Relaxed structures from a DFT study of these cases:
- butanethiol adsorbed on Si(100)-(2×1), with one NH2 and one H on each dimer, and every NH2 on the same side of the row
- the reaction NH2* + BuSH → SBu* + NH3 (BuSH = butanethiol) on Si(100)-(2×1), with one NH2 and one H on each dimer, and every NH2 on the same side of the row
- the reaction BuSH → SBu* + H* (by S-H scission, opening one of the surface's Si-Si bonds; BuSH = butanethiol) on Si(100)-(2×1), with one NH2 and one H on each dimer, and every NH2 on the same side of the row

They can include metastable forms and reference structures, such as a clean host or a free molecule. Learned potentials proposed many of the starting structures, and made any amorphous part.

A slab (H28N4Si56), relaxed in r2SCAN+rVV10 with the first 32 atoms held:
88
Lattice="10.8715 0 0 0 10.8715 0 0 0 32.5" pbc="T T F"
H 0.806 0.806 6.005
H 6.239 0.804 6
H 1.912 1.912 6.005
H 7.35 1.914 6
H 3.524 3.524 6.005
H 8.957 3.522 6
H 4.63 4.63 6.005
H 10.068 4.632 6
H 0.804 6.239 6
H 6.242 6.242 6.005
H 7.348 7.348 6.005
H 1.914 7.35 6
H 3.522 8.957 6
H 8.959 8.959 6.005
H 4.632 10.068 6
H 10.066 10.066 6.005
Si 0 0 6.928
Si 5.436 0 6.928
Si 2.718 2.718 6.928
Si 8.154 2.718 6.928
Si 0 5.436 6.928
Si 5.436 5.436 6.928
Si 2.718 8.154 6.928
Si 8.154 8.154 6.928
Si 4.077 1.359 8.287
Si 9.513 1.359 8.287
Si 1.359 4.077 8.287
Si 6.795 4.077 8.287
Si 4.077 6.795 8.287
Si 9.513 6.795 8.287
Si 1.359 9.513 8.287
Si 6.795 9.513 8.287
Si 8.13 0.023 9.644
Si 5.458 2.696 9.643
Si 10.848 2.741 9.644
Si 8.176 5.413 9.643
Si 2.695 5.459 9.644
Si 0.022 8.131 9.643
Si 5.413 8.177 9.644
Si 2.74 10.849 9.643
Si 1.359 1.36 10.919
Si 4.077 4.077 10.919
Si 6.795 6.795 10.919
Si 9.513 9.513 10.919
Si 6.793 1.359 11.082
Si 9.512 4.077 11.082
Si 1.358 6.795 11.082
Si 4.076 9.513 11.082
Si 2.721 2.715 12.237
Si 5.439 5.433 12.237
Si 8.157 8.151 12.237
Si 0.004 10.869 12.237
Si 8.159 2.712 12.48
Si 0.005 5.43 12.48
Si 2.723 8.148 12.48
Si 5.441 10.866 12.48
Si 9.605 1.295 13.727
Si 4.007 1.428 13.724
Si 1.451 4.013 13.728
Si 6.725 4.146 13.724
Si 4.169 6.731 13.728
Si 9.443 6.863 13.724
Si 6.887 9.449 13.728
Si 1.29 9.581 13.724
Si 2.209 0.507 14.937
Si 4.927 3.225 14.937
Si 7.645 5.943 14.938
Si 10.362 8.661 14.937
Si 0.522 2.237 14.97
Si 3.241 4.955 14.969
Si 5.958 7.674 14.97
Si 8.676 10.392 14.969
H 2.588 0.129 16.337
H 5.306 2.846 16.337
H 8.024 5.564 16.337
H 10.742 8.282 16.337
N 8.368 0.015 16.613
N 0.215 2.731 16.614
N 2.934 5.449 16.614
N 5.65 8.169 16.613
H 7.867 0.886 16.729
H 10.583 3.6 16.732
H 2.422 6.314 16.731
H 5.145 9.038 16.728
H 10.677 2.028 17.218
H 2.532 4.744 17.219
H 5.237 7.467 17.216
H 7.955 10.186 17.217

A slab (C4H38N4SSi56), relaxed in r2SCAN+rVV10 with the first 32 atoms held:
103
Lattice="10.8715 0 0 0 10.8715 0 0 0 32.5" pbc="T T F"
H 0.806 0.806 6.006
H 6.239 0.804 6
H 1.912 1.912 6.006
H 7.35 1.914 6
H 3.524 3.524 6.006
H 8.957 3.522 6
H 4.63 4.63 6.006
H 10.068 4.632 6
H 0.804 6.239 6
H 6.242 6.242 6.006
H 7.348 7.348 6.006
H 1.914 7.35 6
H 3.522 8.957 6
H 8.959 8.959 6.006
H 4.632 10.068 6
H 10.066 10.066 6.006
Si 0 0 6.928
Si 5.436 0 6.928
Si 2.718 2.718 6.928
Si 8.154 2.718 6.928
Si 0 5.436 6.928
Si 5.436 5.436 6.928
Si 2.718 8.154 6.928
Si 8.154 8.154 6.928
Si 4.077 1.359 8.287
Si 9.513 1.359 8.287
Si 1.359 4.077 8.287
Si 6.795 4.077 8.287
Si 4.077 6.795 8.287
Si 9.513 6.795 8.287
Si 1.359 9.513 8.287
Si 6.795 9.513 8.287
Si 8.129 0.023 9.642
Si 5.457 2.696 9.644
Si 10.849 2.742 9.645
Si 8.179 5.413 9.644
Si 2.695 5.459 9.643
Si 0.022 8.13 9.643
Si 5.413 8.177 9.644
Si 2.74 10.852 9.645
Si 1.361 1.363 10.924
Si 4.074 4.076 10.921
Si 6.797 6.795 10.918
Si 9.509 9.511 10.917
Si 6.794 1.36 11.08
Si 9.517 4.08 11.084
Si 1.357 6.791 11.08
Si 4.076 9.514 11.082
Si 2.717 2.723 12.249
Si 5.442 5.43 12.233
Si 8.16 8.146 12.239
Si 0 10.866 12.23
Si 8.162 2.711 12.475
Si 0.014 5.427 12.489
Si 2.72 8.146 12.476
Si 5.44 10.869 12.481
Si 9.581 1.27 13.721
Si 4.008 1.43 13.728
Si 6.735 4.148 13.717
Si 4.156 6.717 13.718
Si 9.447 6.859 13.726
Si 6.866 9.43 13.724
Si 1.284 9.578 13.715
Si 1.438 4 13.755
Si 2.204 0.502 14.923
Si 4.939 3.228 14.933
Si 7.64 5.95 14.929
Si 10.362 8.663 14.938
Si 0.48 2.199 14.969
Si 3.242 4.948 14.981
Si 5.917 7.665 14.964
Si 8.638 10.358 14.969
H 2.588 0.083 16.305
H 5.338 2.854 16.33
H 8.017 5.565 16.328
H 10.748 8.284 16.336
N 5.381 8.171 16.536
N 10.828 2.489 16.609
N 2.995 5.473 16.627
N 8.12 10.675 16.606
H 7.246 0.305 16.7
H 9.988 3.044 16.711
H 2.361 6.251 16.763
H 4.89 7.466 17.073
H 6.065 8.643 17.115
H 8.81 0.236 17.209
H 0.665 2.834 17.25
H 2.792 4.756 17.315
H 3.552 1.83 17.554
H 1.194 0.748 18.139
H 3.346 10.262 18.32
H 1.103 9.182 18.397
H 3.155 7.745 18.611
S 2.956 2.3 18.664
C 1.901 0.842 18.966
C 2.674 10.422 19.171
C 1.733 9.227 19.292
H 1.8 7.064 19.514
C 2.484 7.913 19.456
H 1.325 1.101 19.858
H 1.054 9.377 20.138
H 3.307 10.504 20.059
H 3.092 7.914 20.364

A slab (C4H38N4SSi56), relaxed in r2SCAN+rVV10 with the first 32 atoms held:
103
Lattice="10.8715 0 0 0 10.8715 0 0 0 32.5" pbc="T T F"
H 0.806 0.806 6.006
H 6.239 0.804 6
H 1.912 1.912 6.006
H 7.35 1.914 6
H 3.524 3.524 6.006
H 8.957 3.522 6
H 4.63 4.63 6.006
H 10.068 4.632 6
H 0.804 6.239 6
H 6.242 6.242 6.006
H 7.348 7.348 6.006
H 1.914 7.35 6
H 3.522 8.957 6
H 8.959 8.959 6.006
H 4.632 10.068 6
H 10.066 10.066 6.006
Si 0 0 6.928
Si 5.436 0 6.928
Si 2.718 2.718 6.928
Si 8.154 2.718 6.928
Si 0 5.436 6.928
Si 5.436 5.436 6.928
Si 2.718 8.154 6.928
Si 8.154 8.154 6.928
Si 4.077 1.359 8.287
Si 9.513 1.359 8.287
Si 1.359 4.077 8.287
Si 6.795 4.077 8.287
Si 4.077 6.795 8.287
Si 9.513 6.795 8.287
Si 1.359 9.513 8.287
Si 6.795 9.513 8.287
Si 8.131 0.026 9.644
Si 5.461 2.7 9.644
Si 10.846 2.741 9.644
Si 8.171 5.413 9.644
Si 2.698 5.46 9.645
Si 0.026 8.133 9.642
Si 5.412 8.176 9.646
Si 2.74 10.844 9.641
Si 1.355 1.351 10.912
Si 4.085 4.085 10.924
Si 6.789 6.79 10.925
Si 9.517 9.517 10.915
Si 6.796 1.364 11.084
Si 9.504 4.074 11.08
Si 1.365 6.799 11.081
Si 4.075 9.511 11.084
Si -0.001 0.002 12.245
Si 2.729 2.702 12.213
Si 8.163 8.15 12.221
Si 5.433 5.443 12.267
Si 8.155 2.715 12.494
Si 0.002 5.431 12.463
Si 2.728 8.147 12.493
Si 5.443 10.867 12.475
Si 9.6 1.295 13.746
Si 4.008 1.43 13.719
Si 1.447 3.998 13.679
Si 9.448 6.866 13.71
Si 6.891 9.444 13.704
Si 1.288 9.583 13.726
Si 6.723 4.15 13.75
Si 4.167 6.743 13.775
Si 2.214 0.508 14.935
Si 4.909 3.228 14.949
Si 7.66 5.955 14.941
Si 10.361 8.658 14.933
Si 0.537 2.242 14.959
Si 3.197 4.942 14.95
Si 5.984 7.694 14.996
Si 8.664 10.379 14.969
H 2.594 0.139 16.337
H 5.267 2.825 16.348
H 8.076 5.602 16.334
H 10.737 8.269 16.331
N 0.278 2.778 16.603
N 2.702 5.377 16.579
H 2.123 6.21 16.613
N 5.784 8.265 16.622
N 8.318 10.831 16.611
H 10.528 3.571 16.706
H 5.256 9.119 16.743
H 7.894 0.866 16.756
H 2.193 4.633 17.05
H 7.895 3.191 17.209
H 7.825 10.136 17.16
H 10.853 2.061 17.255
H 5.54 7.619 17.368
H 5.909 4.799 17.774
H 3.692 6.251 18.224
C 8.129 3.171 18.278
H 8.586 2.207 18.512
H 8.874 3.949 18.462
C 6.237 4.767 18.82
H 6.15 2.621 18.934
H 6.975 5.568 18.937
C 6.881 3.417 19.114
S 4.234 6.639 19.406
H 4.301 4.252 19.643
C 5.05 5.043 19.727
H 7.137 3.362 20.177
H 5.364 5.081 20.772

A slab (C4H38N4SSi56), relaxed in r2SCAN+rVV10 with the first 32 atoms held:
103
Lattice="10.8715 0 0 0 10.8715 0 0 0 32.5" pbc="T T F"
H 0.806 0.806 6.006
H 6.239 0.804 6
H 1.912 1.912 6.006
H 7.35 1.914 6
H 3.524 3.524 6.006
H 8.957 3.522 6
H 4.63 4.63 6.006
H 10.068 4.632 6
H 0.804 6.239 6
H 6.242 6.242 6.006
H 7.348 7.348 6.006
H 1.914 7.35 6
H 3.522 8.957 6
H 8.959 8.959 6.006
H 4.632 10.068 6
H 10.066 10.066 6.006
Si 0 0 6.928
Si 5.436 0 6.928
Si 2.718 2.718 6.928
Si 8.154 2.718 6.928
Si 0 5.436 6.928
Si 5.436 5.436 6.928
Si 2.718 8.154 6.928
Si 8.154 8.154 6.928
Si 4.077 1.359 8.287
Si 9.513 1.359 8.287
Si 1.359 4.077 8.287
Si 6.795 4.077 8.287
Si 4.077 6.795 8.287
Si 9.513 6.795 8.287
Si 1.359 9.513 8.287
Si 6.795 9.513 8.287
Si 8.13 0.022 9.644
Si 5.454 2.694 9.643
Si 10.849 2.744 9.644
Si 8.179 5.416 9.643
Si 2.693 5.458 9.645
Si 0.02 8.128 9.642
Si 5.415 8.177 9.644
Si 2.742 10.854 9.644
Si 1.365 1.369 10.921
Si 4.069 4.071 10.922
Si 6.802 6.799 10.921
Si 9.507 9.504 10.919
Si 6.79 1.356 11.08
Si 9.516 4.084 11.083
Si 1.353 6.792 11.083
Si 4.081 9.517 11.079
Si 5.45 5.422 12.22
Si 0.014 10.858 12.214
Si 2.716 2.721 12.263
Si 8.151 8.155 12.258
Si 8.156 2.716 12.466
Si 0.002 5.434 12.498
Si 2.722 8.151 12.466
Si 5.444 10.863 12.489
Si 9.595 1.277 13.679
Si 4.011 1.424 13.733
Si 6.724 4.137 13.721
Si 4.156 6.71 13.685
Si 9.441 6.866 13.748
Si 1.3 9.588 13.713
Si 1.429 4.009 13.765
Si 6.869 9.439 13.759
Si 2.198 0.519 14.932
Si 4.919 3.233 14.933
Si 7.636 5.933 14.945
Si 10.38 8.673 14.933
Si 0.455 2.221 14.958
Si 3.218 4.975 14.969
Si 5.911 7.626 14.96
Si 8.685 10.391 14.956
H 2.568 0.125 16.331
H 5.31 2.861 16.332
H 7.982 5.542 16.35
H 10.78 8.332 16.332
N 10.68 2.662 16.502
N 2.787 5.602 16.526
N 8.434 0.071 16.603
N 5.339 7.882 16.597
H 7.725 0.785 16.725
H 4.574 8.54 16.693
H 10.12 1.947 16.955
H 3.508 6.156 16.975
H 0.386 3.148 17.177
H 2.334 4.997 17.2
H 6.033 8.087 17.303
H 8.297 10.224 17.302
H 10.278 5.776 17.41
H 8.441 7.667 17.573
H 0.444 6.898 18.277
C 10.568 6.113 18.407
C 8.739 7.868 18.61
H 9.494 8.661 18.562
H 7.09 9.244 19.024
C 9.374 6.614 19.204
H 10.447 3.914 19.336
S 0.604 4.775 19.251
H 8.622 5.819 19.261
C 7.541 8.334 19.428
H 6.766 7.564 19.463
H 9.687 6.819 20.233
H 7.833 8.549 20.458

A slab (C4H38N4SSi56), relaxed in r2SCAN+rVV10 with the first 32 atoms held:
103
Lattice="10.8715 0 0 0 10.8715 0 0 0 32.5" pbc="T T F"
H 0.806 0.806 6.006
H 6.239 0.804 6
H 1.912 1.912 6.006
H 7.35 1.914 6
H 3.524 3.524 6.006
H 8.957 3.522 6
H 4.63 4.63 6.006
H 10.068 4.632 6
H 0.804 6.239 6
H 6.242 6.242 6.006
H 7.348 7.348 6.006
H 1.914 7.35 6
H 3.522 8.957 6
H 8.959 8.959 6.006
H 4.632 10.068 6
H 10.066 10.066 6.006
Si 0 0 6.928
Si 5.436 0 6.928
Si 2.718 2.718 6.928
Si 8.154 2.718 6.928
Si 0 5.436 6.928
Si 5.436 5.436 6.928
Si 2.718 8.154 6.928
Si 8.154 8.154 6.928
Si 4.077 1.359 8.287
Si 9.513 1.359 8.287
Si 1.359 4.077 8.287
Si 6.795 4.077 8.287
Si 4.077 6.795 8.287
Si 9.513 6.795 8.287
Si 1.359 9.513 8.287
Si 6.795 9.513 8.287
Si 8.131 0.024 9.643
Si 5.456 2.698 9.645
Si 10.849 2.741 9.643
Si 8.175 5.414 9.644
Si 2.696 5.46 9.644
Si 0.024 8.13 9.643
Si 5.412 8.177 9.643
Si 2.742 10.848 9.644
Si 1.362 1.362 10.918
Si 4.077 4.082 10.924
Si 6.789 6.794 10.921
Si 9.514 9.512 10.917
Si 6.792 1.359 11.079
Si 9.513 4.077 11.079
Si 1.362 6.796 11.084
Si 4.077 9.509 11.084
Si 2.72 2.72 12.239
Si 5.435 5.438 12.25
Si 8.153 8.153 12.232
Si 0.009 10.867 12.232
Si 8.157 2.712 12.475
Si 0.008 5.429 12.477
Si 2.729 8.143 12.489
Si 5.443 10.862 12.479
Si 9.603 1.291 13.714
Si 4.011 1.428 13.716
Si 1.452 4.019 13.734
Si 6.728 4.143 13.725
Si 9.441 6.861 13.71
Si 6.888 9.447 13.73
Si 1.293 9.581 13.725
Si 4.169 6.731 13.756
Si 2.201 0.525 14.922
Si 4.93 3.218 14.934
Si 7.654 5.938 14.936
Si 10.363 8.651 14.923
Si 0.506 2.244 14.96
Si 3.241 4.947 14.992
Si 5.973 7.673 14.985
Si 8.678 10.394 14.967
H 2.583 0.188 16.332
H 5.311 2.831 16.331
H 8.044 5.559 16.333
H 10.767 8.222 16.296
N 8.364 0.065 16.597
N 0.175 2.71 16.608
N 2.951 5.387 16.643
N 5.721 8.163 16.634
H 7.854 0.937 16.67
H 10.642 3.627 16.745
H 5.208 9.018 16.802
H 2.533 6.282 16.865
H 2.447 9.146 17.12
H 10.536 2.034 17.164
H 7.939 10.257 17.218
H 2.577 4.675 17.257
H 5.386 7.457 17.278
H 8.704 8.207 17.784
H 10.76 9.81 17.916
S 2.652 8.552 18.311
H 0.032 7.393 18.612
C 8.867 8.044 18.853
C 0.061 9.511 18.955
H 8.452 7.063 19.091
C 10.346 8.127 19.201
H 1.889 10.659 19.161
C 1.542 9.632 19.282
H 8.285 8.792 19.398
H 10.398 10.245 19.571
H 10.498 7.857 20.253
H 1.737 9.341 20.317

A slab (C4H38N4SSi56), relaxed in r2SCAN+rVV10 with the first 32 atoms held:
103
Lattice="10.8715 0 0 0 10.8715 0 0 0 32.5" pbc="T T F"
H 0.806 0.806 6.006
H 6.239 0.804 6
H 1.912 1.912 6.006
H 7.35 1.914 6
H 3.524 3.524 6.006
H 8.957 3.522 6
H 4.63 4.63 6.006
H 10.068 4.632 6
H 0.804 6.239 6
H 6.242 6.242 6.006
H 7.348 7.348 6.006
H 1.914 7.35 6
H 3.522 8.957 6
H 8.959 8.959 6.006
H 4.632 10.068 6
H 10.066 10.066 6.006
Si 0 0 6.928
Si 5.436 0 6.928
Si 2.718 2.718 6.928
Si 8.154 2.718 6.928
Si 0 5.436 6.928
Si 5.436 5.436 6.928
Si 2.718 8.154 6.928
Si 8.154 8.154 6.928
Si 4.077 1.359 8.287
Si 9.513 1.359 8.287
Si 1.359 4.077 8.287
Si 6.795 4.077 8.287
Si 4.077 6.795 8.287
Si 9.513 6.795 8.287
Si 1.359 9.513 8.287
Si 6.795 9.513 8.287
Si 8.129 0.023 9.642
Si 5.453 2.696 9.644
Si 10.85 2.742 9.645
Si 8.18 5.414 9.643
Si 2.695 5.458 9.644
Si 0.024 8.126 9.641
Si 5.414 8.178 9.644
Si 2.742 10.853 9.645
Si 1.365 1.367 10.924
Si 4.072 4.076 10.924
Si 6.799 6.796 10.917
Si 9.51 9.507 10.91
Si 6.789 1.357 11.078
Si 9.518 4.081 11.084
Si 1.358 6.791 11.083
Si 4.077 9.515 11.082
Si 5.444 5.431 12.229
Si 8.156 8.154 12.239
Si 0.008 10.858 12.216
Si 2.713 2.729 12.261
Si 8.156 2.713 12.466
Si 0.012 5.428 12.495
Si 2.726 8.145 12.474
Si 5.44 10.867 12.485
Si 9.601 1.283 13.688
Si 4.007 1.432 13.731
Si 6.73 4.144 13.718
Si 4.173 6.726 13.712
Si 9.443 6.865 13.724
Si 6.884 9.448 13.736
Si 1.289 9.577 13.713
Si 1.452 4.024 13.778
Si 2.196 0.508 14.923
Si 4.939 3.225 14.943
Si 7.646 5.939 14.933
Si 10.365 8.663 14.935
Si 0.487 2.22 14.956
Si 3.27 4.971 15.002
Si 5.954 7.663 14.965
Si 8.683 10.396 14.96
H 2.568 0.111 16.315
H 5.339 2.845 16.337
H 8.025 5.558 16.331
H 10.744 8.289 16.336
N 8.408 0.055 16.604
N 0.035 2.628 16.601
N 3.078 5.515 16.636
N 5.634 8.134 16.609
H 7.795 0.855 16.707
H 10.489 3.543 16.72
H 5.218 9.045 16.744
H 2.49 6.321 16.802
H 10.304 1.939 17.043
H 5.13 7.454 17.167
H 8.112 10.209 17.255
H 2.947 4.828 17.376
H 3.758 1.644 17.932
H 3.879 10.086 17.956
H 1.452 2.9 18.173
H 1.81 8.713 18.151
H 1.676 0.346 18.467
H 3.192 7.819 18.802
C 3.322 1.633 18.934
C 2.563 8.7 18.944
C 3.379 9.985 18.926
C 2.528 0.358 19.156
S 2.345 3.153 19.167
H 4.146 1.71 19.647
H 4.175 9.938 19.678
H 2.037 8.58 19.894
H 2.11 0.353 20.167

A slab (C4H38N4SSi56), relaxed in r2SCAN+rVV10 with the first 32 atoms held:
103
Lattice="10.8715 0 0 0 10.8715 0 0 0 32.5" pbc="T T F"
H 0.806 0.806 6.006
H 6.239 0.804 6
H 1.912 1.912 6.006
H 7.35 1.914 6
H 3.524 3.524 6.006
H 8.957 3.522 6
H 4.63 4.63 6.006
H 10.068 4.632 6
H 0.804 6.239 6
H 6.242 6.242 6.006
H 7.348 7.348 6.006
H 1.914 7.35 6
H 3.522 8.957 6
H 8.959 8.959 6.006
H 4.632 10.068 6
H 10.066 10.066 6.006
Si 0 0 6.928
Si 5.436 0 6.928
Si 2.718 2.718 6.928
Si 8.154 2.718 6.928
Si 0 5.436 6.928
Si 5.436 5.436 6.928
Si 2.718 8.154 6.928
Si 8.154 8.154 6.928
Si 4.077 1.359 8.287
Si 9.513 1.359 8.287
Si 1.359 4.077 8.287
Si 6.795 4.077 8.287
Si 4.077 6.795 8.287
Si 9.513 6.795 8.287
Si 1.359 9.513 8.287
Si 6.795 9.513 8.287
Si 8.13 0.021 9.642
Si 5.458 2.692 9.643
Si 10.85 2.742 9.644
Si 8.176 5.417 9.644
Si 2.696 5.458 9.642
Si 0.021 8.132 9.645
Si 5.413 8.178 9.645
Si 2.742 10.851 9.644
Si 1.362 1.361 10.922
Si 4.078 4.077 10.917
Si 6.798 6.801 10.923
Si 9.506 9.511 10.922
Si 6.789 1.348 11.081
Si 9.513 4.08 11.078
Si 1.363 6.798 11.079
Si 4.078 9.515 11.084
Si 2.726 2.716 12.242
Si 5.443 5.432 12.231
Si 0.003 10.865 12.231
Si 8.148 8.16 12.255
Si 8.158 2.705 12.462
Si 0.008 5.437 12.475
Si 2.727 8.15 12.481
Si 5.443 10.854 12.495
Si 9.597 1.292 13.71
Si 4.014 1.429 13.731
Si 1.444 4.015 13.725
Si 6.724 4.125 13.704
Si 4.168 6.724 13.722
Si 9.455 6.87 13.723
Si 1.284 9.577 13.722
Si 6.87 9.435 13.772
Si 2.186 0.521 14.912
Si 4.922 3.24 14.932
Si 7.667 5.908 14.906
Si 10.359 8.669 14.948
Si 0.5 2.245 14.956
Si 3.211 4.969 14.962
Si 5.962 7.602 14.99
Si 8.674 10.402 14.974
H 2.524 0.153 16.321
H 5.318 2.873 16.33
H 8.029 5.541 16.317
H 10.733 8.302 16.349
N 2.716 5.545 16.519
N 8.399 0.079 16.61
N 0.185 2.735 16.601
H 7.901 0.956 16.705
H 10.6 3.631 16.715
N 5.582 7.799 16.679
H 4.663 0.344 16.934
H 3.369 6.153 17
H 5.264 8.7 17.023
H 10.583 2.049 17.179
H 2.294 4.886 17.16
H 6.265 7.43 17.328
H 7.998 10.286 17.261
H 2.889 9.045 17.555
H 1.088 7.232 18.061
S 5.075 0.112 18.195
H 2.739 0.53 18.538
C 2.903 9.237 18.634
H 0.802 9.683 18.656
C 3.427 10.638 18.904
C 1.041 7.584 19.093
H 3.592 8.503 19.067
C 1.499 9.033 19.197
H 0.015 7.463 19.445
H 1.68 6.932 19.695
H 3.55 10.802 19.977
H 1.474 9.357 20.243

A slab (H28N4Si56), relaxed in r2SCAN+rVV10 with the first 32 atoms held:
88
Lattice="10.8715 0 0 0 10.8715 0 0 0 32.5" pbc="T T F"
H 0.806 0.806 6.006
H 6.239 0.804 6
H 1.912 1.912 6.006
H 7.35 1.914 6
H 3.524 3.524 6.006
H 8.957 3.522 6
H 4.63 4.63 6.006
H 10.068 4.632 6
H 0.804 6.239 6
H 6.242 6.242 6.006
H 7.348 7.348 6.006
H 1.914 7.35 6
H 3.522 8.957 6
H 8.959 8.959 6.006
H 4.632 10.068 6
H 10.066 10.066 6.006
Si 0 0 6.928
Si 5.436 0 6.928
Si 2.718 2.718 6.928
Si 8.154 2.718 6.928
Si 0 5.436 6.928
Si 5.436 5.436 6.928
Si 2.718 8.154 6.928
Si 8.154 8.154 6.928
Si 4.077 1.359 8.287
Si 9.513 1.359 8.287
Si 1.359 4.077 8.287
Si 6.795 4.077 8.287
Si 4.077 6.795 8.287
Si 9.513 6.795 8.287
Si 1.359 9.513 8.287
Si 6.795 9.513 8.287
Si 8.13 0.023 9.643
Si 5.455 2.697 9.644
Si 10.849 2.741 9.645
Si 8.179 5.413 9.642
Si 2.695 5.459 9.644
Si 0.023 8.13 9.643
Si 5.413 8.177 9.644
Si 2.739 10.853 9.644
Si 1.361 1.363 10.925
Si 4.072 4.075 10.923
Si 6.798 6.794 10.916
Si 9.513 9.511 10.917
Si 6.793 1.36 11.079
Si 9.516 4.08 11.084
Si 1.357 6.792 11.082
Si 4.075 9.515 11.081
Si 5.445 5.428 12.231
Si 8.161 8.146 12.235
Si 0.005 10.865 12.234
Si 2.713 2.723 12.253
Si 5.438 0 12.48
Si 8.16 2.712 12.474
Si 0.012 5.428 12.49
Si 2.718 8.151 12.477
Si 9.58 1.27 13.716
Si 4.005 1.429 13.731
Si 6.735 4.147 13.722
Si 4.158 6.72 13.708
Si 9.445 6.862 13.725
Si 6.866 9.43 13.717
Si 1.287 9.581 13.728
Si 1.431 4.001 13.762
Si 2.212 0.502 14.944
Si 4.937 3.226 14.936
Si 7.64 5.953 14.929
Si 10.358 8.664 14.94
Si 0.484 2.184 14.969
Si 3.246 4.951 14.968
Si 5.915 7.668 14.96
Si 8.634 10.36 14.964
H 2.578 0.136 16.348
H 5.308 2.854 16.341
H 8.02 5.568 16.328
H 10.738 8.286 16.34
N 5.374 8.189 16.52
N 10.832 2.428 16.619
N 3.006 5.489 16.616
N 8.108 10.683 16.596
H 7.242 0.331 16.675
H 10.063 3.071 16.761
H 2.322 6.223 16.755
H 4.832 7.521 17.055
H 6.046 8.666 17.107
H 8.8 0.247 17.195
H 0.672 2.601 17.315
H 2.878 4.779 17.324

A slab (H28N4Si56), relaxed in r2SCAN+rVV10 with the first 32 atoms held:
88
Lattice="10.8715 0 0 0 10.8715 0 0 0 32.5" pbc="T T F"
H 0.806 0.806 6.006
H 6.239 0.804 6
H 1.912 1.912 6.006
H 7.35 1.914 6
H 3.524 3.524 6.006
H 8.957 3.522 6
H 4.63 4.63 6.006
H 10.068 4.632 6
H 0.804 6.239 6
H 6.242 6.242 6.006
H 7.348 7.348 6.006
H 1.914 7.35 6
H 3.522 8.957 6
H 8.959 8.959 6.006
H 4.632 10.068 6
H 10.066 10.066 6.006
Si 0 0 6.928
Si 5.436 0 6.928
Si 2.718 2.718 6.928
Si 8.154 2.718 6.928
Si 0 5.436 6.928
Si 5.436 5.436 6.928
Si 2.718 8.154 6.928
Si 8.154 8.154 6.928
Si 4.077 1.359 8.287
Si 9.513 1.359 8.287
Si 1.359 4.077 8.287
Si 6.795 4.077 8.287
Si 4.077 6.795 8.287
Si 9.513 6.795 8.287
Si 1.359 9.513 8.287
Si 6.795 9.513 8.287
Si 8.131 0.024 9.644
Si 5.458 2.696 9.643
Si 10.849 2.741 9.644
Si 8.176 5.414 9.643
Si 2.695 5.459 9.644
Si 0.023 8.132 9.643
Si 5.413 8.177 9.644
Si 2.74 10.849 9.643
Si 1.36 1.359 10.92
Si 4.078 4.077 10.919
Si 6.795 6.795 10.92
Si 9.513 9.513 10.919
Si 6.794 1.36 11.082
Si 9.512 4.078 11.082
Si 1.358 6.796 11.082
Si 4.076 9.513 11.082
Si 2.722 2.715 12.237
Si 5.439 5.433 12.237
Si 8.158 8.151 12.237
Si 0.004 10.869 12.237
Si 8.159 2.712 12.48
Si 0.006 5.43 12.481
Si 2.723 8.148 12.482
Si 5.441 10.866 12.481
Si 9.604 1.295 13.727
Si 4.008 1.428 13.726
Si 1.452 4.014 13.727
Si 6.726 4.147 13.724
Si 4.168 6.731 13.729
Si 9.444 6.864 13.726
Si 6.888 9.449 13.727
Si 1.29 9.583 13.725
Si 2.209 0.508 14.939
Si 4.928 3.226 14.938
Si 7.645 5.943 14.938
Si 10.363 8.662 14.939
Si 0.52 2.239 14.969
Si 3.24 4.954 14.971
Si 5.957 7.675 14.969
Si 8.675 10.391 14.97
H 2.589 0.128 16.338
H 5.307 2.847 16.337
H 8.025 5.563 16.338
H 10.743 8.283 16.338
N 8.36 0.017 16.612
N 0.209 2.736 16.611
N 2.927 5.448 16.614
N 5.65 8.17 16.613
H 7.84 0.88 16.717
H 10.562 3.598 16.722
H 2.401 6.306 16.723
H 5.143 9.039 16.728
H 10.675 2.031 17.215
H 2.521 4.74 17.214
H 5.239 7.469 17.217
H 7.95 10.185 17.215
